Relaxed point defects in Zr4CN (I41md)

Each is one defect in a periodic cell, named by the atoms that it adds and removes. Nearby atoms may have rearranged, and its site needn't be the most stable one. Unless it was free, the lattice is the bulk crystal's, which may come from another functional.

One N vacancy (C8N7Zr32), relaxed in r2SCAN:
47
Lattice="0 7.7164 -6.7124 7.7164 0 -6.7124 0 -7.7164 -6.7124" pbc="T T T"
Zr 6.153 -3.855 -15.152
Zr 6.153 3.855 -15.152
Zr 2.298 0 -15.082
Zr 5.42 0 -15.113
Zr 3.874 -2.288 -13.476
Zr 3.874 2.288 -13.476
N 3.852 0 -13.408
C 3.858 -3.858 -11.797
Zr 2.302 0 -11.78
Zr 5.431 0 -11.797
C 3.858 3.858 -11.797
Zr 6.161 -3.884 -11.743
Zr 6.161 3.884 -11.743
Zr 3.836 -5.412 -10.06
Zr 3.881 -2.304 -10.06
C 3.864 0 -10.12
Zr 3.881 2.304 -10.06
Zr 3.836 5.412 -10.06
Zr 0 -1.598 -10.044
Zr 0 1.598 -10.044
Zr 1.563 -3.855 -8.44
N 3.858 -3.858 -8.379
C 0 0 -8.404
Zr 2.296 0 -8.401
Zr 5.419 0 -8.369
Zr 1.563 3.855 -8.44
N 3.858 3.858 -8.379
Zr 0 -6.132 -6.776
Zr 3.843 -2.288 -6.763
Zr 3.843 2.288 -6.763
Zr 0 6.132 -6.776
C 0 -3.86 -6.749
Zr 0 -1.559 -6.71
N 3.864 0 -6.696
Zr 0 1.559 -6.71
C 0 3.86 -6.749
Zr 2.285 0 -5.085
Zr 5.415 0 -5.068
Zr 1.555 -3.884 -5.031
N 0 0 -5.024
Zr 1.555 3.884 -5.031
N 0 -3.862 -3.361
Zr 0 -1.576 -3.403
C 3.852 0 -3.407
Zr 0 1.576 -3.403
N 0 3.862 -3.361
C 0 0 -1.769
